Relaxed structures from a DFT study of Hf(OtBu)4 adsorbed on TiN(111), with a full layer of O in the places of the next N, and H on one O in three

They can include metastable forms and reference structures, such as a clean host or a free molecule. Learned potentials proposed many of the starting structures, and made any amorphous part.

A slab (C16H43HfN63O46Ti84), relaxed in rev-vdW-DF2 with the first 84 atoms held:
253
Lattice="13.7076 0 0 -6.8538 11.8711 0 0 0 34.0476" pbc="T T F"
O 4.569 0 5.007
O 1.631 0.566 5.007
O 12.402 1.131 5.007
O 9.465 1.696 5.007
O 6.527 2.261 5.007
O 3.59 2.826 5.007
O 0.653 3.392 5.007
O -2.284 3.956 5.007
O 8.486 4.522 5.007
O 5.549 5.087 5.007
O 2.611 5.653 5.007
O -0.327 6.219 5.007
O -3.264 6.784 5.007
O 7.506 7.348 5.007
O 4.569 7.914 5.007
O 1.632 8.479 5.007
O -1.306 9.045 5.007
O -4.243 9.61 5.007
O 6.527 10.175 5.007
O 3.59 10.741 5.007
O 0.653 11.306 5.007
Ti 9.139 0 5.958
Ti 6.201 0.566 5.958
Ti 3.264 1.131 5.958
Ti 0.327 1.696 5.958
Ti 11.097 2.261 5.958
Ti 8.159 2.826 5.958
Ti 5.222 3.392 5.958
Ti 2.284 3.956 5.958
Ti -0.653 4.522 5.958
Ti 10.117 5.087 5.958
Ti 7.18 5.653 5.958
Ti 4.243 6.219 5.958
Ti 1.306 6.784 5.958
Ti -1.632 7.348 5.958
Ti -4.569 7.914 5.958
Ti 6.201 8.479 5.958
Ti 3.264 9.045 5.958
Ti 0.327 9.61 5.958
Ti -2.611 10.175 5.958
Ti -5.549 10.741 5.958
Ti 5.222 11.306 5.958
N 0 0 7.18
N 10.77 0.566 7.18
N 7.833 1.131 7.18
N 4.896 1.696 7.18
N 1.959 2.261 7.18
N -0.979 2.826 7.18
N 9.791 3.392 7.18
N 6.854 3.956 7.18
N 3.917 4.522 7.18
N 0.979 5.087 7.18
N -1.959 5.653 7.18
N 8.812 6.219 7.18
N 5.875 6.784 7.18
N 2.937 7.348 7.18
N 0 7.914 7.18
N -2.937 8.479 7.18
N 7.833 9.045 7.18
N 4.896 9.61 7.18
N 1.959 10.175 7.18
N -0.979 10.741 7.18
N -3.917 11.306 7.18
Ti 4.569 0 8.401
Ti 1.631 0.566 8.401
Ti 12.402 1.131 8.401
Ti 9.465 1.696 8.401
Ti 6.527 2.261 8.401
Ti 3.59 2.826 8.401
Ti 0.653 3.392 8.401
Ti -2.284 3.956 8.401
Ti 8.486 4.522 8.401
Ti 5.549 5.087 8.401
Ti 2.611 5.653 8.401
Ti -0.327 6.219 8.401
Ti -3.264 6.784 8.401
Ti 7.506 7.348 8.401
Ti 4.569 7.914 8.401
Ti 1.632 8.479 8.401
Ti -1.306 9.045 8.401
Ti -4.243 9.61 8.401
Ti 6.527 10.175 8.401
Ti 3.59 10.741 8.401
Ti 0.653 11.306 8.401
N 9.138 0.004 9.627
N 6.208 0.566 9.624
N 3.268 1.127 9.628
N 0.327 1.696 9.627
N 11.101 2.263 9.629
N 8.161 2.824 9.626
N 5.223 3.392 9.626
N 2.293 3.955 9.627
N -0.652 4.516 9.625
N 10.116 5.089 9.624
N 7.186 5.652 9.627
N 4.245 6.213 9.624
N 1.306 6.784 9.624
N -1.626 7.348 9.625
N 9.138 7.909 9.626
N 6.2 8.478 9.629
N 3.272 9.045 9.626
N 0.329 9.607 9.624
N -2.614 10.178 9.626
N -5.543 10.74 9.627
N 5.224 11.304 9.627
Ti 10.78 0.56 10.847
Ti 1.957 2.256 10.847
Ti 6.858 3.955 10.844
Ti 0.986 5.081 10.846
Ti -1.955 5.649 10.845
Ti 2.945 7.346 10.846
Ti -2.935 8.476 10.846
Ti 7.838 9.049 10.848
Ti 1.966 10.175 10.846
Ti -0.976 10.741 10.845
Ti 7.837 1.138 10.873
Ti 4.907 1.694 10.853
Ti -0.974 2.82 10.866
Ti 9.792 3.393 10.853
Ti 3.929 4.518 10.872
Ti 8.811 6.212 10.873
Ti 5.879 6.777 10.852
Ti 0.005 7.913 10.859
Ti 4.905 9.611 10.866
Ti -3.915 11.307 10.866
Ti -6.848 11.868 10.852
N 1.65 0.554 12.089
N 12.406 1.144 12.089
N 9.459 1.692 12.081
N 6.54 2.256 12.079
N 3.599 2.834 12.082
N 0.654 3.386 12.085
N -2.275 3.946 12.081
N 8.488 4.529 12.079
N 5.545 5.079 12.079
N 2.627 5.64 12.076
N -0.321 6.227 12.073
N -3.275 6.776 12.076
N 7.517 7.338 12.081
N 4.578 7.92 12.081
N 1.625 8.473 12.072
N -1.293 9.035 12.072
N -4.24 9.611 12.085
N 6.518 10.165 12.088
N 3.598 10.738 12.085
N 0.66 11.318 12.077
N -2.291 11.868 12.081
Ti 6.146 0.545 13.27
Ti 3.299 1.212 13.277
Ti 0.397 1.642 13.266
Ti 11.009 2.244 13.279
Ti 8.167 2.889 13.262
Ti 5.281 3.352 13.262
Ti 2.232 3.936 13.285
Ti -0.636 4.595 13.255
Ti 10.167 5.045 13.269
Ti 7.125 5.622 13.264
Ti 4.26 6.275 13.271
Ti 1.369 6.731 13.251
Ti -1.704 7.32 13.255
Ti -4.555 7.968 13.283
Ti 6.262 8.407 13.275
Ti 3.195 9.015 13.256
Ti 0.345 9.684 13.254
Ti -2.548 10.125 13.254
Ti -5.625 10.707 13.27
Ti 5.239 11.387 13.269
Ti 2.332 11.832 13.282
O 10.772 0.565 14.301
O 4.913 1.691 14.302
O 1.971 2.26 14.3
O 9.794 3.398 14.302
O 0.977 5.088 14.277
O -1.95 5.65 14.288
O 5.876 6.771 14.302
O 2.943 7.345 14.288
O -2.922 8.482 14.276
O 7.839 9.034 14.301
O 1.967 10.162 14.277
O -0.973 10.735 14.287
O -6.846 11.868 14.297
O 7.829 1.156 14.355
O -0.974 2.825 14.407
O 3.953 4.513 14.356
O 8.797 6.19 14.357
O 0.006 7.91 14.399
O 4.899 9.605 14.406
O -3.909 11.301 14.407
O 6.859 3.953 14.531
H 7.717 1.452 15.346
H 4.266 4.461 15.346
H 8.597 5.942 15.347
H -0.969 2.823 15.38
H 0.007 7.907 15.372
H 4.898 9.603 15.379
H -3.907 11.296 15.38
H 2.642 5.928 16.104
H -3.031 6.627 16.104
H 0.395 11.181 16.098
H 2.181 4.223 16.398
H -4.284 7.871 16.397
H 2.103 11.626 16.399
O 7.462 2.015 16.707
O 4.883 4.397 16.709
O 8.234 5.44 16.709
Hf 6.86 3.951 16.893
C 2.545 5.148 16.868
C -3.661 7.098 16.867
C 1.118 11.483 16.865
H 5.456 0.359 17.3
H 10.68 4.552 17.306
H 4.441 6.96 17.311
C 7.523 0.863 17.615
C 3.853 4.913 17.619
H 1.782 5.477 17.592
C 9.195 6.077 17.618
H -2.998 7.598 17.591
H 1.208 10.657 17.588
C 6.107 0.635 18.144
C 10.108 4.972 18.149
H 9.567 1.213 18.196
H 3.144 2.963 18.194
C 4.359 6.254 18.153
H 7.854 7.659 18.197
H 5.701 1.54 18.609
H 9.533 4.163 18.612
H 5.345 6.156 18.617
C 8.577 1.168 18.676
C 3.593 3.845 18.677
C 8.398 6.832 18.678
O 6.86 3.948 18.876
H -2.888 5.366 18.891
H 3.662 6.675 18.895
H -0.77 11.691 18.884
H 8.383 2.128 19.154
H 4.522 3.538 19.157
H 7.671 6.176 19.159
H 8.602 0.379 19.444
H 2.894 4.213 19.444
H 9.065 7.256 19.444
C 6.861 3.946 20.337
H 6.907 1.765 20.606
H 5.264 2.448 20.575
H 8.958 3.313 20.572
H 4.949 4.995 20.612
H 8.726 5.077 20.608
H 6.361 6.078 20.579
C 6.298 2.627 20.895
C 8.285 4.117 20.895
C 6.001 5.092 20.898
H 6.298 2.686 21.993
H 8.235 4.084 21.993
H 6.055 5.061 21.997

A slab (C16H43HfN63O46Ti84), relaxed in vdW-DF2 with the first 84 atoms held:
253
Lattice="14.0279 0 0 -7.014 12.1485 0 0 0 34.8432" pbc="T T F"
O 4.676 0 5.124
O 1.669 0.579 5.124
O 12.692 1.157 5.124
O 9.686 1.736 5.124
O 6.68 2.314 5.124
O 3.674 2.892 5.124
O 0.668 3.471 5.124
O -2.338 4.049 5.124
O 8.684 4.628 5.124
O 5.678 5.206 5.124
O 2.672 5.785 5.124
O -0.334 6.364 5.124
O -3.34 6.942 5.124
O 7.682 7.52 5.124
O 4.676 8.099 5.124
O 1.67 8.677 5.124
O -1.336 9.256 5.124
O -4.342 9.835 5.124
O 6.68 10.413 5.124
O 3.674 10.992 5.124
O 0.668 11.57 5.124
Ti 9.352 0 6.098
Ti 6.346 0.579 6.098
Ti 3.34 1.157 6.098
Ti 0.334 1.736 6.098
Ti 11.356 2.314 6.098
Ti 8.35 2.892 6.098
Ti 5.344 3.471 6.098
Ti 2.338 4.049 6.098
Ti -0.668 4.628 6.098
Ti 10.354 5.206 6.098
Ti 7.348 5.785 6.098
Ti 4.342 6.364 6.098
Ti 1.336 6.942 6.098
Ti -1.67 7.52 6.098
Ti -4.676 8.099 6.098
Ti 6.346 8.677 6.098
Ti 3.34 9.256 6.098
Ti 0.334 9.835 6.098
Ti -2.672 10.413 6.098
Ti -5.678 10.992 6.098
Ti 5.344 11.57 6.098
N 0 0 7.348
N 11.022 0.579 7.348
N 8.016 1.157 7.348
N 5.01 1.736 7.348
N 2.005 2.314 7.348
N -1.002 2.892 7.348
N 10.02 3.471 7.348
N 7.014 4.049 7.348
N 4.008 4.628 7.348
N 1.002 5.206 7.348
N -2.004 5.785 7.348
N 9.018 6.364 7.348
N 6.013 6.942 7.348
N 3.006 7.52 7.348
N 0 8.099 7.348
N -3.006 8.677 7.348
N 8.016 9.256 7.348
N 5.01 9.835 7.348
N 2.005 10.413 7.348
N -1.002 10.992 7.348
N -4.008 11.57 7.348
Ti 4.676 0 8.597
Ti 1.669 0.579 8.597
Ti 12.692 1.157 8.597
Ti 9.686 1.736 8.597
Ti 6.68 2.314 8.597
Ti 3.674 2.892 8.597
Ti 0.668 3.471 8.597
Ti -2.338 4.049 8.597
Ti 8.684 4.628 8.597
Ti 5.678 5.206 8.597
Ti 2.672 5.785 8.597
Ti -0.334 6.364 8.597
Ti -3.34 6.942 8.597
Ti 7.682 7.52 8.597
Ti 4.676 8.099 8.597
Ti 1.67 8.677 8.597
Ti -1.336 9.256 8.597
Ti -4.342 9.835 8.597
Ti 6.68 10.413 8.597
Ti 3.674 10.992 8.597
Ti 0.668 11.57 8.597
N 6.354 0.58 9.849
N 8.352 2.889 9.85
N 10.352 5.209 9.848
N 4.344 6.358 9.848
N 1.335 6.944 9.849
N -1.663 7.521 9.849
N 9.352 8.094 9.85
N 0.336 9.831 9.849
N 9.351 0.004 9.851
N 3.344 1.153 9.853
N 0.334 1.737 9.851
N 11.361 2.316 9.853
N 5.344 3.473 9.85
N 2.347 4.049 9.851
N -0.666 4.621 9.85
N 7.354 5.785 9.85
N 6.345 8.678 9.853
N 3.349 9.258 9.851
N -2.675 10.416 9.851
N -5.672 10.992 9.851
N 5.346 11.567 9.851
Ti 11.032 0.572 11.093
Ti 8.022 1.165 11.135
Ti 5.021 1.735 11.1
Ti 2.002 2.311 11.093
Ti -0.998 2.887 11.127
Ti 10.022 3.472 11.099
Ti 7.019 4.048 11.086
Ti 4.019 4.623 11.135
Ti 1.01 5.201 11.095
Ti -2 5.782 11.092
Ti 9.016 6.359 11.135
Ti 6.017 6.937 11.098
Ti 3.014 7.519 11.093
Ti 0.006 8.099 11.121
Ti -3.004 8.674 11.094
Ti 8.023 9.261 11.093
Ti 5.02 9.836 11.127
Ti 2.01 10.415 11.095
Ti -0.998 10.993 11.092
Ti -4.006 11.573 11.127
Ti -7.008 12.146 11.095
N 1.685 0.57 12.37
N 12.696 1.168 12.37
N 9.683 1.732 12.364
N 6.693 2.313 12.361
N 3.68 2.898 12.364
N 0.671 3.467 12.368
N -2.328 4.04 12.364
N 8.684 4.635 12.361
N 5.677 5.198 12.361
N 2.687 5.774 12.361
N -0.328 6.371 12.358
N -3.349 6.936 12.36
N 7.691 7.515 12.363
N 4.684 8.106 12.364
N 1.665 8.673 12.358
N -1.324 9.248 12.357
N -4.34 9.836 12.368
N 6.672 10.406 12.37
N 3.681 10.99 12.368
N 0.675 11.583 12.362
N -2.344 12.146 12.364
Ti 6.274 0.552 13.583
Ti 3.378 1.254 13.591
Ti 0.414 1.674 13.579
Ti 11.253 2.295 13.593
Ti 8.355 2.977 13.576
Ti 5.421 3.426 13.576
Ti 2.269 4.023 13.599
Ti -0.647 4.714 13.571
Ti 10.417 5.156 13.579
Ti 7.276 5.744 13.578
Ti 4.36 6.44 13.582
Ti 1.409 6.882 13.567
Ti -1.754 7.49 13.57
Ti -4.66 8.172 13.595
Ti 6.417 8.597 13.588
Ti 3.257 9.226 13.573
Ti 0.355 9.924 13.571
Ti -2.601 10.354 13.569
Ti -5.768 10.955 13.583
Ti 5.362 11.666 13.582
Ti 2.399 12.1 13.595
O 11.025 0.58 14.612
O 5.026 1.73 14.609
O 2.016 2.312 14.611
O 10.024 3.48 14.609
O 1.003 5.207 14.594
O -1.996 5.782 14.598
O 6.011 6.933 14.609
O 3.013 7.52 14.598
O -2.994 8.679 14.593
O 8.021 9.248 14.611
O 2.011 10.405 14.595
O -0.998 10.988 14.599
O -7.007 12.146 14.607
O 8.008 1.195 14.68
O -0.997 2.891 14.721
O 4.054 4.618 14.68
O 8.997 6.331 14.678
O 0.005 8.097 14.716
O 5.015 9.831 14.721
O -4.001 11.567 14.721
O 7.021 4.05 14.796
H 7.909 1.444 15.645
H 4.32 4.583 15.645
H 8.835 6.12 15.644
H -0.993 2.889 15.691
H 0.007 8.094 15.687
H 5.015 9.83 15.691
H -3.999 11.563 15.691
H 2.832 6.133 16.523
H -3.109 6.655 16.517
H 0.308 11.537 16.533
H 2.33 4.455 16.827
H -4.314 7.93 16.81
H 2.015 11.94 16.822
O 7.573 2.096 17.201
O 5.053 4.564 17.2
O 8.452 5.515 17.195
C 2.697 5.372 17.289
C -3.703 7.157 17.278
C 1.041 11.801 17.292
Hf 7.027 4.059 17.457
H 5.538 0.442 17.825
H 10.91 4.586 17.805
H 4.644 7.161 17.795
H 1.924 5.727 17.978
H -3.011 7.654 17.965
H 1.125 10.956 17.983
C 7.634 0.9 18.091
C 3.99 5.121 18.087
C 9.462 6.167 18.081
C 10.372 5.052 18.635
C 4.507 6.469 18.631
C 6.215 0.674 18.651
H 9.689 1.238 18.676
H 3.249 3.183 18.696
H 8.147 7.779 18.671
H 9.8 4.282 19.147
H 5.46 6.358 19.142
C 8.711 1.161 19.16
H 5.839 1.557 19.163
C 3.678 4.07 19.168
C 8.702 6.969 19.152
H -2.922 5.461 19.337
H 3.789 6.909 19.33
O 7.03 4.066 19.448
H -0.811 11.985 19.355
H 8.522 2.084 19.693
H 4.573 3.774 19.698
H 7.998 6.345 19.686
H 8.749 0.338 19.88
H 2.953 4.461 19.889
H 9.399 7.411 19.871
C 7.034 4.072 20.935
H 5.398 2.614 21.125
H 9.116 3.384 21.114
H 6.589 6.22 21.109
H 7.009 1.891 21.213
H 8.937 5.141 21.197
H 5.158 5.187 21.205
C 6.416 2.762 21.483
C 8.481 4.193 21.473
C 6.208 5.267 21.474
H 6.381 2.82 22.573
H 8.455 4.138 22.564
H 6.276 5.276 22.564

A slab (C16H43HfN63O46Ti84), relaxed in rev-vdW-DF2 with the first 84 atoms held:
253
Lattice="13.7076 0 0 -6.8538 11.8711 0 0 0 34.0476" pbc="T T F"
O 4.569 0 5.007
O 1.631 0.566 5.007
O 12.402 1.131 5.007
O 9.465 1.696 5.007
O 6.527 2.261 5.007
O 3.59 2.826 5.007
O 0.653 3.392 5.007
O -2.284 3.956 5.007
O 8.486 4.522 5.007
O 5.549 5.087 5.007
O 2.611 5.653 5.007
O -0.327 6.219 5.007
O -3.264 6.784 5.007
O 7.506 7.348 5.007
O 4.569 7.914 5.007
O 1.632 8.479 5.007
O -1.306 9.045 5.007
O -4.243 9.61 5.007
O 6.527 10.175 5.007
O 3.59 10.741 5.007
O 0.653 11.306 5.007
Ti 9.139 0 5.958
Ti 6.201 0.566 5.958
Ti 3.264 1.131 5.958
Ti 0.327 1.696 5.958
Ti 11.097 2.261 5.958
Ti 8.159 2.826 5.958
Ti 5.222 3.392 5.958
Ti 2.284 3.956 5.958
Ti -0.653 4.522 5.958
Ti 10.117 5.087 5.958
Ti 7.18 5.653 5.958
Ti 4.243 6.219 5.958
Ti 1.306 6.784 5.958
Ti -1.632 7.348 5.958
Ti -4.569 7.914 5.958
Ti 6.201 8.479 5.958
Ti 3.264 9.045 5.958
Ti 0.327 9.61 5.958
Ti -2.611 10.175 5.958
Ti -5.549 10.741 5.958
Ti 5.222 11.306 5.958
N 0 0 7.18
N 10.77 0.566 7.18
N 7.833 1.131 7.18
N 4.896 1.696 7.18
N 1.959 2.261 7.18
N -0.979 2.826 7.18
N 9.791 3.392 7.18
N 6.854 3.956 7.18
N 3.917 4.522 7.18
N 0.979 5.087 7.18
N -1.959 5.653 7.18
N 8.812 6.219 7.18
N 5.875 6.784 7.18
N 2.937 7.348 7.18
N 0 7.914 7.18
N -2.937 8.479 7.18
N 7.833 9.045 7.18
N 4.896 9.61 7.18
N 1.959 10.175 7.18
N -0.979 10.741 7.18
N -3.917 11.306 7.18
Ti 4.569 0 8.401
Ti 1.631 0.566 8.401
Ti 12.402 1.131 8.401
Ti 9.465 1.696 8.401
Ti 6.527 2.261 8.401
Ti 3.59 2.826 8.401
Ti 0.653 3.392 8.401
Ti -2.284 3.956 8.401
Ti 8.486 4.522 8.401
Ti 5.549 5.087 8.401
Ti 2.611 5.653 8.401
Ti -0.327 6.219 8.401
Ti -3.264 6.784 8.401
Ti 7.506 7.348 8.401
Ti 4.569 7.914 8.401
Ti 1.632 8.479 8.401
Ti -1.306 9.045 8.401
Ti -4.243 9.61 8.401
Ti 6.527 10.175 8.401
Ti 3.59 10.741 8.401
Ti 0.653 11.306 8.401
N 9.141 0.001 9.623
N 6.207 0.563 9.625
N 3.263 1.126 9.625
N 0.325 1.696 9.627
N 11.104 2.259 9.628
N 8.162 2.823 9.623
N 5.221 3.389 9.625
N 2.291 3.956 9.627
N -0.65 4.517 9.626
N 10.114 5.09 9.624
N 7.183 5.652 9.626
N 4.242 6.216 9.628
N 1.306 6.785 9.625
N -1.626 7.348 9.622
N -4.566 7.915 9.626
N 6.204 8.481 9.627
N 3.27 9.048 9.631
N 0.33 9.608 9.625
N -2.612 10.179 9.628
N -5.541 10.742 9.629
N 5.224 11.3 9.629
Ti 9.796 3.394 10.844
Ti 6.857 3.961 10.844
Ti 0.989 5.083 10.845
Ti -1.962 5.647 10.84
Ti -0.976 10.74 10.84
Ti 10.779 0.557 10.851
Ti 7.84 1.125 10.862
Ti 4.894 1.683 10.851
Ti 1.961 2.26 10.854
Ti -0.974 2.824 10.869
Ti 3.929 4.516 10.859
Ti 8.812 6.224 10.854
Ti 5.876 6.783 10.853
Ti 2.942 7.345 10.853
Ti 0.003 7.92 10.87
Ti -2.929 8.478 10.85
Ti 7.836 9.045 10.854
Ti 4.907 9.603 10.867
Ti 1.96 10.18 10.856
Ti -3.905 11.305 10.874
Ti -6.847 11.866 10.855
N 1.65 0.552 12.09
N 12.41 1.14 12.087
N 9.458 1.687 12.073
N 6.539 2.257 12.06
N 3.593 2.839 12.079
N 0.644 3.384 12.082
N -2.274 3.945 12.076
N 8.49 4.524 12.078
N 5.534 5.084 12.08
N 2.612 5.652 12.09
N -0.316 6.223 12.068
N -3.27 6.779 12.076
N 7.523 7.338 12.084
N 4.573 7.93 12.089
N 1.63 8.466 12.073
N -1.294 9.042 12.067
N -4.232 9.621 12.084
N 6.52 10.172 12.091
N 3.592 10.741 12.091
N 0.658 11.301 12.08
N -2.28 11.864 12.086
Ti 6.196 0.582 13.237
Ti -2.565 10.124 13.238
Ti 3.293 1.209 13.269
Ti 0.394 1.64 13.27
Ti 11.02 2.235 13.267
Ti 8.171 2.841 13.289
Ti 5.279 3.334 13.254
Ti 2.208 3.935 13.265
Ti -0.638 4.596 13.253
Ti 10.178 5.036 13.253
Ti 7.106 5.619 13.255
Ti 4.256 6.301 13.267
Ti 1.317 6.774 13.325
Ti -1.657 7.336 13.261
Ti -4.535 7.99 13.271
Ti 6.269 8.423 13.269
Ti 3.186 9.034 13.269
Ti 0.361 9.602 13.257
Ti -5.622 10.715 13.282
Ti 5.234 11.382 13.27
Ti 2.297 11.86 13.308
O 10.77 0.563 14.298
O 7.828 1.142 14.325
O 4.907 1.688 14.287
O 1.972 2.258 14.302
O 9.793 3.397 14.291
O 6.864 3.948 14.287
O 0.981 5.085 14.296
O -1.958 5.653 14.283
O 5.882 6.775 14.297
O 2.936 7.349 14.298
O -0.013 7.905 14.325
O -2.92 8.477 14.29
O 7.849 9.037 14.302
O 1.952 10.181 14.317
O -6.847 11.869 14.309
O -0.976 2.826 14.407
O 3.921 4.52 14.404
O 8.812 6.212 14.404
O 4.899 9.606 14.414
O -3.879 11.303 14.402
O -0.924 10.727 14.541
H -0.979 2.822 15.38
H 3.917 4.515 15.377
H 8.781 6.199 15.376
H 4.89 9.601 15.387
H -3.751 11.27 15.371
H 7.217 1.163 15.682
H -0.564 8.163 15.669
H -0.69 5.835 16.178
H 8.251 3.16 16.338
H 5.871 3.586 16.26
H -2.957 6.847 16.284
H 2.321 8.729 16.416
H 2.916 11.277 16.41
H -5.323 11.031 16.547
O 6.697 0.953 16.561
O -0.953 8.544 16.562
Hf -0.776 10.721 16.581
H 2.724 1.279 17.06
H 4.688 2.529 17.085
H -4.626 9.494 17.115
C 5.642 3.058 17.195
C -0.425 6.241 17.163
H 0.644 6.495 17.158
C -2.767 7.122 17.329
O -2.556 11.046 17.292
C 8.122 2.768 17.356
C -4.923 10.504 17.426
C 6.77 2.078 17.519
C -1.286 7.453 17.506
C 2.493 8.756 17.502
C 3.043 11.194 17.498
H 8.953 2.085 17.572
H -3.392 7.985 17.593
H 3.558 8.542 17.691
O 0.763 10.432 17.725
H 4.096 10.944 17.712
H -0.591 5.457 17.918
H 9.691 0.302 17.952
H 5.552 3.799 18.006
H -3.039 6.277 17.98
H 1.908 7.953 17.969
C 2.78 0.886 18.087
H 8.177 3.615 18.057
C 2.116 10.123 18.08
H -5.752 10.417 18.145
C -3.753 11.26 18.075
H 1.803 1.05 18.566
H 3.534 1.454 18.647
C 6.619 1.487 18.916
C -0.996 7.946 18.918
H 5.661 0.959 19.019
H 7.428 0.778 19.13
H 0.079 8.077 19.079
H -1.492 8.905 19.117
H -3.432 9.655 19.515
C -3.516 10.75 19.498
H -1.373 7.21 19.643
C 2.219 10.111 19.609
H 6.644 2.295 19.661
H 3.245 9.864 19.921
H -2.596 11.182 19.92
H 1.537 9.367 20.043
H 1.962 11.097 20.023
H -4.358 11.035 20.146
